Relaxed surfaces of MgSiO3 (C2/c)

Miller indices refer to the conventional cell with roughly a = 10.1 Å, b = 8.7 Å, c = 5.3 Å, beta = 112.6°. A slab's termination, or an adsorbate's site, needn't be the most stable one. Unless it was free, the lattice is the bulk crystal's, which may come from another functional.

A (011) slab (20 Mg, 60 O and 20 Si atoms), relaxed in r2SCAN with the first 38 atoms held:
100
Lattice="10.0636 0 0 -2.0314 10.0038 0 0 0 24.941" pbc="T T F"
O 4.872 6.106 10.639
O 3.271 0.503 10.71
O 8.138 2.739 10.718
O 7.123 7.708 10.736
Si 0.664 6.178 10.818
Mg 9.556 1.343 10.984
O 7.287 5.063 10.959
Si 6.352 6.4 11.213
O 2.144 6.516 11.368
O -1.175 9.693 11.435
Si 4.68 9.808 11.591
O 5.777 1.142 11.845
Mg 3.508 4.861 11.819
Si 2.336 0.026 11.985
O 4.926 3.466 12.086
O -0.27 5.701 12.093
O 3.91 8.5 12.067
O 8.192 0.099 12.164
Mg 8.54 3.796 12.418
Mg 7.524 8.613 12.523
O -0.16 2.306 12.777
O 6.271 6.708 12.848
O 2.091 3.909 12.874
O 1.075 8.943 12.855
Si 5.696 2.379 12.956
O 2.255 1.264 13.096
Mg 2.493 7.548 13.122
Si 1.32 2.601 13.35
O 7.176 2.716 13.506
O 3.856 5.894 13.573
Si -0.351 6.009 13.728
Mg 8.54 1.062 13.957
O -1.286 7.346 13.982
Si 5.336 6.231 14.123
O 4.761 1.902 14.231
O 8.942 4.701 14.205
O 7.926 9.671 14.223
O 1.129 6.304 14.302
O 0.661 6.792 7.237
O 5.622 5.786 7.642
O 7.176 0.987 7.651
Mg 5.772 2.143 7.907
O 1.311 3.269 7.871
Si 6.483 7.05 7.859
O 5.708 8.435 7.872
Mg -0.659 5.599 8.018
O 8.027 7.163 8.076
Mg 0.58 1.492 8.323
Si 1.531 7.331 8.41
O 8.161 4.245 8.465
O -0.248 9.971 8.505
O 4.12 1.482 8.579
Si 5.71 9.903 8.634
O 2.086 8.852 8.745
O 2.878 6.536 8.771
Mg 4.302 5.134 8.922
Si 3.262 0.215 9.052
O 9.247 0.245 9.147
O 5.836 3.428 9.357
Si 1.552 3.579 9.423
Mg -1.491 8.644 9.539
Si 7.395 3.826 9.786
O 0.608 4.912 9.795
O 0.259 7.367 9.776
O 4.725 9.569 9.94
O 3.084 3.908 9.959
O 0.99 2.268 10.165
Mg 3.542 7.647 10.293
Mg 4.42 2.397 10.437
Mg 3.613 0.008 14.504
Mg 2.459 4.762 14.648
O 7.042 0.138 14.776
O 1.276 2.84 15.001
O 2.917 8.502 14.982
O 5.393 7.498 15.146
O 5.742 5.042 15.165
Si -1.395 8.583 15.155
Mg 7.491 3.766 15.402
Si 4.449 8.83 15.518
O 0.164 8.982 15.584
O 8.849 2.161 15.794
Si 4.771 2.19 15.889
Mg 1.699 7.276 16.019
O 3.915 3.557 16.196
O 3.122 5.873 16.17
Si 0.291 2.507 16.307
O 3.912 0.923 16.362
O 6.249 2.438 16.436
Si 4.47 5.078 16.531
O 7.903 8.164 16.476
Mg 7.452 0.914 16.618
O 8.037 5.247 16.865
Mg 6.66 6.811 16.923
Mg 2.26 0.263 17.034
O 0.293 3.974 17.069
Si -0.482 5.359 17.082
O 4.689 9.14 17.07
O 0.856 1.418 17.29
O 0.378 6.623 17.299
O 5.34 5.617 17.704

A (22-1) slab (16 Mg, 48 O and 16 Si atoms), relaxed in r2SCAN with the first 36 atoms held:
80
Lattice="6.6575 0 0 -2.122 10.5685 0 0 0 27.4" pbc="T T F"
O 0.065 3.293 11.431
Mg 2.062 2.822 11.481
O 4.892 5.779 11.821
Si 1.694 8.205 11.843
O 2.308 4.802 11.919
Mg 0.354 5.255 12.003
Si 5.588 2.341 12.074
O 1.284 9.798 12.104
O 4.2 3.22 12.238
Si 2.018 0.109 12.268
Mg -1.528 7.763 12.338
O 3.176 8.216 12.423
Si 3.79 4.813 12.498
O 0.592 7.24 12.52
O -1.239 9.725 12.911
Mg 3.423 10.196 12.861
O 2.306 1.402 13.277
O 5.906 1.558 13.422
O 0.165 4.951 13.978
O 3.765 5.108 14.123
Mg 0.526 6.882 14.539
O -1.47 7.352 14.489
Si 2.281 1.696 14.902
O 3.357 9.838 14.88
O 0.772 8.861 14.977
Si 4.053 6.4 15.132
Mg -1.181 9.314 15.062
O 1.87 3.289 15.162
Si 0.482 4.168 15.326
O 2.665 7.28 15.296
Mg 5.716 1.254 15.397
O 3.763 1.707 15.481
O 1.178 0.731 15.579
Si 2.254 8.872 15.557
Mg 4.009 3.687 15.919
O 6.005 3.216 15.969
O 2.865 3.411 7.328
O 1.315 7.57 7.824
Mg 2.193 1.672 8.249
Mg 1.522 9.401 8.387
O -0.299 10.095 8.437
O 4.056 0.813 8.551
O -0.012 1.892 8.716
Si 3.265 4.118 8.686
O 2.938 5.787 9.023
Si 1.548 6.702 9.117
O 4.816 4.233 9.181
Si 5.461 0.981 9.29
Mg 0.084 3.729 9.341
O 3.875 9.986 9.363
O 2.245 3.227 9.664
O 0.368 5.723 9.725
Si -1.208 9.709 9.675
Mg 5.001 6.184 9.762
O 1.788 7.933 10.241
O -1.174 8.237 10.342
O 1.47 0.471 10.798
O 5.205 1.213 10.953
O 0.866 5.296 16.447
O 4.601 6.038 16.602
O -1.535 8.841 17.058
O 2.161 9.144 17.159
Mg 1.07 0.325 17.638
O 5.703 0.786 17.675
O 3.826 3.282 17.736
Si 5.157 7.369 17.725
O 0.074 7.091 18.037
Mg 5.986 2.781 18.059
Si 0.61 5.529 18.11
O 1.255 2.276 18.219
Si 2.401 10.376 18.283
O 3.133 0.722 18.377
Si 2.806 2.392 18.714
O -0.574 4.617 18.684
O 2.014 5.696 18.849
O 4.248 6.983 18.963
Mg 2.427 7.677 19.013
Mg 3.877 4.837 19.151
O 2.634 9.508 19.576
O 3.206 3.098 20.072

A (22-1) slab (24 Mg, 72 O and 24 Si atoms), relaxed in r2SCAN with the first 36 atoms held:
120
Lattice="6.6575 0 0 -2.122 10.5685 0 0 0 33.5172" pbc="T T F"
Mg 0.526 6.882 14.539
O -1.47 7.352 14.489
Si 2.281 1.696 14.902
O 3.357 9.838 14.88
O 0.772 8.861 14.977
Si 4.053 6.4 15.132
Mg -1.181 9.314 15.062
O 1.87 3.289 15.162
Si 0.482 4.168 15.326
O 2.665 7.28 15.296
Mg 5.716 1.254 15.397
O 3.763 1.707 15.481
O 1.178 0.731 15.579
Si 2.254 8.872 15.557
Mg 4.009 3.687 15.919
O 6.005 3.216 15.969
O 0.771 5.461 16.336
O 4.37 5.617 16.481
O -1.37 9.011 17.037
O 2.229 9.167 17.181
O 5.774 0.843 17.548
Mg 1.113 0.372 17.598
O 3.944 3.329 17.938
O 1.359 2.352 18.036
Si 0.746 5.755 17.96
Mg 6.063 2.805 18.12
O 0.335 7.348 18.221
Si 2.518 10.46 18.191
O 3.252 0.77 18.355
Si -1.053 8.227 18.385
Mg 4.181 5.313 18.455
O 2.228 5.766 18.54
Si 2.841 2.363 18.615
O -0.357 4.79 18.638
O 4.47 7.276 19.028
Mg 2.474 7.746 18.978
O 2.803 3.43 7.439
O 1.382 7.559 7.839
Mg 2.197 1.658 8.294
Mg 1.537 9.414 8.342
O 4.102 0.815 8.395
O -0.285 10.078 8.492
O 0.056 1.894 8.677
Si 3.29 4.091 8.79
O 2.985 5.774 9.094
Si 1.6 6.695 9.136
Si 5.472 1.014 9.199
O 4.861 4.208 9.219
Mg 0.149 3.707 9.39
O 3.858 10.01 9.372
O 0.414 5.718 9.738
Mg 5.041 6.183 9.745
Si -1.233 9.676 9.704
O 2.321 3.191 9.814
O 1.822 7.934 10.261
O -1.222 8.181 10.324
O 5.105 1.402 10.788
O 1.383 0.268 10.895
O 0.113 3.332 11.519
Mg 2.116 2.965 11.683
O 4.949 5.819 11.792
Si 1.75 8.188 11.853
Si 5.536 2.392 11.999
O 2.323 4.952 12.014
Mg 0.382 5.315 11.988
O 1.342 9.807 12.175
O 4.196 3.309 12.315
Mg -1.494 7.753 12.333
Si -0.118 10.536 12.354
Si 3.825 4.906 12.507
O 0.608 7.272 12.539
O 3.218 8.196 12.474
Mg 3.421 10.143 12.904
O -1.219 9.641 13.084
O 2.242 1.394 13.206
O 5.828 1.489 13.299
O 0.17 4.951 13.981
O 3.805 5.116 14.139
O -0.805 9.512 19.378
O 2.83 9.676 19.536
O 5.952 2.57 20.218
O 2.88 2.665 20.311
O 4.219 4.987 20.433
Mg -0.421 4.484 20.614
O -0.218 6.431 21.043
O 2.393 7.356 20.978
Si -0.825 9.722 21.01
O 0.927 0.75 21.202
Si 3.118 4.092 21.163
Mg 4.494 6.875 21.185
O 1.658 4.82 21.343
Si 6.244 1.667 21.518
Mg 2.618 9.312 21.529
O 0.677 9.676 21.504
Si 1.25 6.44 21.664
O 4.708 8.808 21.725
Mg 3.006 1.094 21.835
O 5.009 0.728 21.998
O 3.739 3.791 22.622
O 0.018 2.657 22.729
O 4.222 6.447 23.193
O 1.178 6.694 23.256
O 2.801 0.869 23.703
Si 4.233 4.952 23.814
Mg 4.617 8.445 23.772
O 2.586 8.909 23.779
Mg 4.973 0.352 24.127
O -0.858 4.618 24.145
Si -0.35 3.045 24.319
O -1.861 10.42 24.298
Si 1.401 7.932 24.381
O 0.015 8.853 24.423
Si -0.29 10.537 24.727
O 5.066 2.166 24.84
O 3.285 4.55 25.025
O 1.02 3.244 25.122
Mg 2.925 2.401 25.223
Mg 1.463 5.214 25.175
O 1.618 7.069 25.678
O 2.32 0.629 26.078

A (11-1) slab (12 Mg, 36 O and 12 Si atoms), relaxed in r2SCAN with the first 26 atoms held:
60
Lattice="6.6575 0 0 -0.5867 7.192 0 0 0 27.6941" pbc="T T F"
Si 0.482 3.731 11.213
O 6.005 2.596 11.39
Mg 4.009 3.043 11.545
Mg 0.526 6.522 11.655
O 5.188 6.969 11.809
Si 4.053 5.834 11.987
O 2.665 6.56 12.509
O 0.771 4.472 12.676
O 1.359 0.935 12.893
O 4.37 4.552 12.874
Mg 6.063 1.309 13.162
O 3.944 1.861 13.22
Si 2.841 0.699 13.422
Si 0.746 4.047 14.272
O 6.301 2.886 14.474
Mg 4.181 3.437 14.532
O 5.874 0.195 14.82
O 2.228 3.811 14.801
O 2.816 0.274 15.018
O 0.335 5.378 15.185
Si 5.605 6.104 15.707
O 4.47 4.969 15.885
Mg 2.474 5.416 16.04
Mg 6.235 1.703 16.149
O 4.239 2.15 16.304
Si 3.104 1.015 16.481
O 0.22 4.628 7.385
Mg 2.099 4.008 7.711
Si 5.789 3.722 8.078
O 4.289 4.316 8.081
O 2.242 2.224 8.203
O 2.376 5.882 8.331
O 6.023 2.28 8.497
Mg 0.414 6.28 8.68
O 5.062 6.713 8.745
Si 3.85 5.72 8.937
Si 2.31 1.734 9.712
O 1.246 0.524 10.012
Mg 5.728 1.074 10.005
O 0.127 4.945 10.223
O 3.786 1.463 10.289
O 3.728 5.182 10.498
O 1.898 3.025 10.76
O 1.689 1.721 16.934
O 5.93 6.756 17.196
O -0.199 3.284 17.405
O 2.873 6.993 17.471
Mg 4.516 3.673 17.689
O 2.341 4.222 17.682
Si 1.277 3.012 17.982
Si 5.807 6.218 18.757
O 4.595 5.225 18.949
Mg 2.586 5.658 19.014
O 4.222 2.466 19.197
O 0.624 6.056 19.363
O 1.345 2.522 19.491
O 5.955 0.43 19.613
Si 4.456 1.024 19.616
Mg 1.487 0.739 19.983
O 3.366 0.119 20.31

A (001) slab (12 Mg, 36 O and 12 Si atoms), relaxed in r2SCAN with the first 20 atoms held:
60
Lattice="6.6575 0 0 -0.9487 6.5896 0 0 0 27.8855" pbc="T T F"
O -0.003 0.338 12.065
O 3.055 0.262 12.264
O 0.176 4.541 12.298
Si 3.372 1.805 12.49
Mg 0.241 2.534 12.716
Mg 2.296 4.905 12.716
Si 5.731 5.529 12.943
O 2.238 2.755 13.135
O 4.249 4.995 13.168
O 4.76 1.979 13.367
O -0.516 5.879 14.518
O -0.005 2.863 14.717
O 2.007 5.103 14.751
Si 5.171 2.33 14.943
Mg 1.949 2.953 15.169
Mg 4.003 5.324 15.169
Si 0.872 6.054 15.395
O 2.138 1.007 15.621
O 4.068 3.317 15.587
O 5.196 0.931 15.82
O 1.504 1.563 7.188
O 5.265 5.858 7.427
O 5.293 1.899 7.452
Mg 5.267 3.818 7.808
Mg 0.666 6.281 7.779
Si 1.663 2.882 7.94
Si 5.147 0.399 7.973
O 0.654 4.096 8.071
O 2.673 6.419 8.157
O 3.091 3.242 8.567
O 5.472 0.477 9.697
O 5.091 4.185 9.81
O 0.45 6.426 9.825
Si 3.623 3.669 10.088
Mg 3.45 0.063 10.201
Mg 0.36 4.336 10.27
Si 0.221 0.756 10.465
O 0.594 2.321 10.59
O 2.497 4.653 10.69
O 3.669 2.277 10.942
O 0.575 5.581 16.943
O 1.747 3.205 17.195
O 3.65 5.537 17.295
Si 4.972 0.513 17.42
Mg 3.884 3.522 17.616
Mg 1.743 1.206 17.685
Si 0.621 4.189 17.797
O 3.794 1.432 18.06
O 5.81 3.674 18.076
O 6.378 0.792 18.188
O 1.153 4.617 19.318
O 1.571 1.44 19.728
O 3.59 3.762 19.815
Si 0.046 0.87 19.912
Si 2.581 4.977 19.945
Mg 3.578 1.578 20.106
Mg 5.634 4.04 20.078
O 5.609 5.959 20.433
O 5.637 2 20.458
O 2.741 6.296 20.698

A (31-2) slab (20 Mg, 60 O and 20 Si atoms), relaxed in r2SCAN with the first 40 atoms held:
100
Lattice="7.2159 0 0 -1.4075 12.7519 0 0 0 26.9544" pbc="T T F"
Mg 1.137 0.556 11.367
Si 4.078 7.599 11.434
O 3.576 11.873 11.599
O 6.089 3.956 11.837
Mg 1.3 8.008 11.752
O 1.436 10.307 11.799
Si 5.733 2.405 11.856
O 2.446 4.312 11.935
O 5.117 6.517 12.031
O -0.993 11.393 12.15
O 6.801 1.359 12.466
O 0.692 6.235 12.585
O 3.363 8.44 12.681
O 4.373 2.445 12.817
O -0.28 8.796 12.778
Si 0.076 10.347 12.76
Mg 4.509 4.744 12.864
O 2.233 0.879 13.017
Si 1.731 5.153 13.182
Mg 4.672 12.196 13.249
Mg 6.404 7.098 13.706
Si 3.536 1.39 13.772
O 3.035 5.664 13.938
Mg 0.758 1.798 14.09
O 0.894 4.097 14.138
Si 3.784 8.947 14.195
O 4.14 10.498 14.176
O 0.497 10.854 14.274
O 4.575 0.307 14.369
O 5.682 5.183 14.488
O 4.852 7.901 14.805
O 0.151 0.025 14.924
O 2.821 2.231 15.019
O 6.394 2.587 15.117
Si 6.75 4.137 15.098
O 2.424 8.987 15.156
Mg 2.56 11.286 15.203
O 0.284 7.421 15.355
Si -0.218 11.695 15.521
Mg 4.13 5.987 15.588
O 1.574 3.489 7.188
O 5.44 4.966 7.633
O 2.977 6.417 7.702
Mg -0.072 4.282 7.796
O 2.009 0.791 7.97
O 5.084 0.641 8.154
Si 1.504 2.286 8.18
Si 4.33 5.868 8.313
O -0.088 2.361 8.677
O 5.226 7.209 8.825
Mg 0.023 11.76 8.785
Mg 1.762 6.93 9.043
O -0.875 9.949 9.007
Mg 3.575 1.035 9.231
Si 6.173 1.114 9.16
Si 6.045 8.435 9.522
O 2.964 10.455 9.595
O 2.317 2.685 9.701
O 3.801 4.914 9.685
O 1.031 5.028 9.707
O 5.762 12.73 9.768
O 0.173 7.649 10.047
Si 2.407 4.287 10.224
O 1.241 12.407 10.3
O 5.268 1.827 10.393
Mg 4.854 10.856 10.384
O 2.758 7.176 10.668
O 4.997 8.783 10.753
Si 2.33 11.253 10.806
Mg -0.475 5.67 10.98
Mg 5.742 0.873 15.974
Si 1.529 8.041 16.149
O -1.138 10.512 16.201
O 1.101 12.119 16.286
O -0.001 4.715 16.562
Mg 6.221 8.438 16.571
Si 2.86 2.256 16.731
O 2.618 6.887 16.654
O 3.686 11.646 16.908
O 4.236 1.515 17.248
O 5.313 6.564 17.187
O 1.466 1.629 17.27
O 2.95 3.857 17.254
O 0.896 8.839 17.359
Si 5.03 10.859 17.433
Mg 1.693 5.507 17.724
Si 6.31 5.428 17.795
O 4.734 9.346 17.947
Mg 2.097 12.364 17.911
O 5.849 12.085 18.129
Mg 3.836 7.534 18.17
O 5.355 4.182 18.278
Si 0.937 0.674 18.641
Si 3.764 4.257 18.775
O 0.183 5.901 18.8
O 3.258 5.751 18.984
Mg 5.339 2.26 19.158
O 2.29 0.125 19.252
O -0.173 1.576 19.322
O 3.693 3.053 19.766

A (31-1) slab (16 Mg, 48 O and 16 Si atoms), relaxed in r2SCAN:
80
Lattice="7.2159 0 0 -2.7769 9.823 0 0 0 26.2083" pbc="T T F"
O 0.211 9.432 7.137
Mg 4.128 1.066 7.309
O 1.017 4.45 7.415
O -0.554 6.973 7.383
O 2.951 2.541 7.6
O 5.705 1.978 7.787
Si -0.741 8.532 8.002
Si 0.176 5.714 8.056
O -2.314 8.851 8.161
Si 1.857 3.372 8.357
Mg 4.87 3.514 8.556
O 1.565 6.547 8.727
Mg 3.297 8.039 8.694
O -0.924 4.984 8.971
O 2.971 4.396 9.192
Mg 6.605 1.175 9.287
O 2.322 9.534 9.375
O 0.945 2.692 9.545
O -0.18 8.582 9.628
Si 2.331 5.699 9.898
O 3.586 6.701 10.261
O 5.291 2.813 10.445
Si 1.096 9.301 10.389
Mg -0.449 4.127 10.711
O 1.218 5.377 10.993
O 3.479 0.957 11.052
O 0.023 0.617 11.22
Mg 1.507 1.954 11.427
Si 4.255 2.354 11.58
O -1.521 5.607 11.562
Mg -0.051 6.952 11.566
O 1.392 8.272 11.587
Si 4.449 6.573 11.703
O 2.968 3.25 11.871
O -2.011 8.023 11.948
Si -2.49 9.519 12.499
O 0.285 3.274 12.561
Mg 1.873 4.635 12.799
O 3.332 6.194 12.79
O 5.105 2.177 13.001
O 1.57 0.498 13.208
O 0.565 6.304 13.418
Mg 2.025 7.863 13.409
O 3.612 9.224 13.647
Si -0.828 2.98 13.709
O 5.908 4.476 14.26
O 0.93 9.248 14.338
Si -0.552 5.926 14.505
Si 2.419 0.322 14.629
O 2.505 4.227 14.621
Mg 3.948 5.547 14.642
O -1.798 6.891 14.646
Mg 5.168 0.721 14.781
O -0.564 2.058 14.989
O 3.196 1.719 15.156
O 2.68 7.121 15.215
Mg 4.346 8.371 15.497
Si 2.801 3.197 15.819
O -1.394 9.686 15.763
O 0.312 5.798 15.947
Si 1.567 6.799 16.31
O 4.077 3.916 16.58
O 2.952 9.807 16.663
O 1.576 2.965 16.834
Mg 0.07 1.5 16.921
O 0.927 8.102 17.016
O 4.821 7.515 17.238
Mg 0.601 4.459 17.514
O 2.333 5.951 17.481
Mg -0.972 8.985 17.652
Si 2.041 9.127 17.852
O -1.004 3.647 18.047
Si 4.639 3.967 18.206
Si 3.721 6.785 18.152
O 0.97 0.698 18.421
O 3.723 0.135 18.608
O 4.452 5.526 18.826
O 2.881 8.048 18.794
Mg 2.547 1.61 18.899
O 3.686 3.067 19.072

A (130) slab (16 Mg, 48 O and 16 Si atoms), relaxed in r2SCAN:
80
Lattice="5.3094 0 0 0.4661 14.6122 0 0 0 27.4451" pbc="T T F"
O 2.779 0.745 7.142
Mg 1.197 1.703 7.699
O 5.071 2.997 7.79
O 3.178 12.591 7.829
Si 3.188 14.137 8.155
O 1.643 14.569 8.819
Mg 2.417 11.393 9.089
Si 5.017 3.391 9.315
O 4.323 14.359 9.422
O 0.732 12.214 9.561
Si 0.541 13.79 9.746
O 1.198 2.767 9.785
O 4.876 4.92 9.834
O 1.575 9.678 9.813
O 3.843 2.543 10.181
Mg 3.282 5.847 10.391
O 1.682 6.964 10.472
Mg 5.342 10.799 10.645
O 3.52 11.609 10.701
Si 2.384 2.878 10.889
Si 1.564 8.499 10.892
O 0.732 14.251 11.271
O 2.359 4.418 11.425
Mg 3.902 0.651 11.49
O 5.37 8.843 11.595
Mg 0.608 5.459 11.653
O 2.283 1.739 11.996
O 4.192 6.553 12.067
O 2.712 8.779 12.07
Si 3.548 12.18 12.195
Si 4.176 8.114 12.497
O 4.945 3.998 12.633
O 5.045 11.562 12.616
O 3.473 13.742 12.563
Mg 1.286 0.226 12.862
O 2.371 11.39 13.047
Mg 3.255 5.023 13.188
O 4.861 1.273 13.265
O 1.537 6.119 13.407
Si 4.865 2.817 13.691
Si 0.911 11.795 13.754
O 4.239 8.493 14.038
O 0.915 13.339 14.18
Mg 2.52 9.59 14.258
O 3.405 3.223 14.398
Mg 4.49 14.386 14.583
O 0.731 3.05 14.829
O 0.83 10.615 14.812
O 2.303 0.87 14.882
Si 1.6 6.498 14.948
Si 2.227 2.432 15.25
O 3.064 5.833 15.375
O 1.584 8.06 15.378
O 3.493 12.873 15.449
Mg 5.167 9.153 15.792
O 0.405 5.769 15.85
O 3.416 10.194 16.02
Mg 1.873 13.962 15.955
O 5.044 0.361 16.175
Si 4.211 6.114 16.553
Si 3.391 11.734 16.556
O 2.256 3.003 16.744
Mg 0.434 3.814 16.801
O 4.093 7.649 16.973
Mg 2.494 8.765 17.055
O 1.933 12.069 17.264
O 4.2 4.934 17.632
O 0.899 9.692 17.612
Si 5.235 0.822 17.699
O 4.578 11.846 17.66
O 5.043 2.398 17.884
O 1.453 0.253 18.023
Si 0.758 11.221 18.131
Mg 3.358 3.219 18.357
O 4.133 0.043 18.626
Si 2.588 0.475 19.29
O 2.597 2.021 19.616
O 0.704 11.616 19.655
Mg 4.578 12.909 19.746
O 2.997 13.867 20.303

A (10-1) slab (16 Mg, 48 O and 16 Si atoms), relaxed in r2SCAN with the first 28 atoms held:
80
Lattice="8.7185 0 0 0 9.4117 0 0 0 25.1841" pbc="T T F"
O 4.106 1.615 11.183
O 0.254 6.32 11.183
Mg 2.286 0.206 11.281
Mg 7.867 0.206 11.281
Mg 2.073 4.912 11.281
Mg 5.21 4.912 11.281
O 0.254 3.503 11.378
O 4.106 8.209 11.378
O 3.548 3.966 12.349
O 0.812 8.672 12.349
O 6.557 3.938 12.405
O 6.52 8.643 12.405
Si 3.572 2.367 12.57
Si 7.931 3.162 12.614
Si 0.787 7.072 12.57
Si 5.147 7.868 12.614
O 2.198 1.591 12.779
O 7.907 1.563 12.836
O 2.161 6.297 12.779
O 5.171 6.269 12.836
O 4.613 2.026 13.806
O 8.465 6.732 13.806
Mg 0.851 0.617 13.903
Mg 6.433 0.617 13.903
Mg 3.508 5.323 13.903
Mg 6.645 5.323 13.903
O 8.465 3.914 14.001
O 4.613 8.62 14.001
O 6.516 2.823 7.387
O 6.562 7.529 7.387
O 7.903 0.586 7.768
O 5.174 5.292 7.768
Mg 7.174 4.562 7.868
Mg 5.904 9.267 7.868
Si 7.408 1.974 8.362
Si 5.669 6.68 8.362
O 4.553 1.098 8.616
O 8.525 5.804 8.616
O 8.563 3.064 8.77
Mg 3.745 4.4 8.79
O 4.514 7.77 8.77
Mg 0.614 9.106 8.79
O 2.2 3.59 9.731
O 2.159 8.296 9.731
O 6.709 1.54 9.908
Si 5.057 1.954 9.851
O 5.084 3.556 9.858
O 6.369 6.246 9.908
Si 8.02 6.66 9.851
O 7.993 8.262 9.858
Si 0.857 2.789 10.008
Si 3.502 7.495 10.008
O 0.877 1.182 10.198
O 3.482 5.888 10.198
O 5.236 4.347 14.987
O 7.841 9.053 14.987
Si 5.217 2.74 15.176
Si 7.861 7.445 15.176
O 0.725 1.973 15.326
Si 0.698 3.575 15.333
O 2.35 3.989 15.276
O 3.634 6.679 15.326
Si 3.661 8.28 15.333
O 2.009 8.695 15.276
O 6.56 1.939 15.453
O 6.518 6.644 15.453
Mg 8.104 1.129 16.394
O 4.204 2.465 16.414
Mg 4.974 5.834 16.394
O 0.155 7.171 16.414
O 0.194 4.431 16.568
O 4.165 9.136 16.568
Si 3.049 3.555 16.822
Si 1.31 8.261 16.822
Mg 2.815 0.967 17.316
Mg 1.545 5.673 17.316
O 0.815 0.237 17.416
O 3.544 4.943 17.416
O 2.156 2.706 17.797
O 2.203 7.411 17.797

A (021) slab (16 Mg, 48 O and 16 Si atoms), relaxed in r2SCAN with the first 34 atoms held:
80
Lattice="7.2159 0 0 3.0314 9.1524 0 0 0 27.7395" pbc="T T F"
Mg 4.509 2.62 11.346
O 0.894 1.228 11.669
O 2.774 5.801 11.74
O 7.342 6.532 11.755
Si 1.731 2.639 11.864
O 5.117 4.397 12.171
Si 6.274 7.671 12.165
Si 6.75 0.518 12.316
O 7.908 3.791 12.31
Si 4.078 5.55 12.617
O 5.682 1.657 12.726
O 3.035 2.387 12.741
O 4.914 6.96 12.812
Mg 8.516 5.569 13.135
O 6.63 8.681 13.342
Mg 6.404 3.486 13.691
O 2.987 8.835 13.677
Mg 4.13 1.33 14.048
O 3.363 5.134 14.062
O 6.935 5.288 14.398
Mg 5.05 8.4 14.605
O 8.651 7.009 14.927
O 7.5 2.429 14.998
O 4.852 3.16 15.013
Si 9.488 8.419 15.123
O 2.626 1.025 15.429
Si 3.784 4.299 15.423
O 5.418 0.419 15.569
Si 7.292 6.298 15.575
Si 1.587 2.178 15.875
O 6.223 7.437 15.985
O 3.576 8.168 16
O 2.424 3.588 16.071
Mg 6.025 2.196 16.393
O 5.19 6.004 7.236
Mg 1.231 1.163 7.528
O 1.414 2.953 7.758
Mg 6.85 5.92 8.219
O 5.388 9.06 8.371
O 6.949 0.582 8.543
O 3.477 4.33 8.513
Si 4.335 5.723 8.563
O 7.618 7.589 8.94
Si 2.036 3.78 8.953
O 3.277 6.853 9.085
Si 6.613 8.744 9.336
O 8.186 4.94 9.407
O 4.4 0.983 9.643
Si 6.02 1.132 9.684
O 5.508 5.589 9.686
Mg 3.956 8.503 9.674
O 6.17 2.615 10.224
Mg 8.905 6.643 10.239
O 2.376 2.937 10.371
Mg 6.665 4.566 10.796
O 5.784 8.416 10.763
O 9.353 8.946 10.898
O 4.212 5.022 16.841
Mg 3.869 0.25 16.944
O 7.781 5.552 16.976
O 0.942 1.879 17.368
O 4.364 2.201 17.516
Mg 4.661 7.325 17.501
Si 4.514 3.684 18.055
O 6.134 3.833 18.097
Mg 2.393 5.465 18.066
O 8.058 8.38 18.054
O 5.38 9.028 18.333
Si 6.952 5.225 18.403
O 3.072 7.115 18.655
Si 1.282 1.036 18.786
O 5.948 6.38 18.8
O 7.057 0.486 19.227
O 3.585 4.234 19.197
Si 9.231 8.246 19.177
O 8.177 4.908 19.368
Mg 6.716 8.049 19.52
O 1.904 1.863 19.981
Mg 2.087 3.653 20.212
O 8.376 7.965 20.503
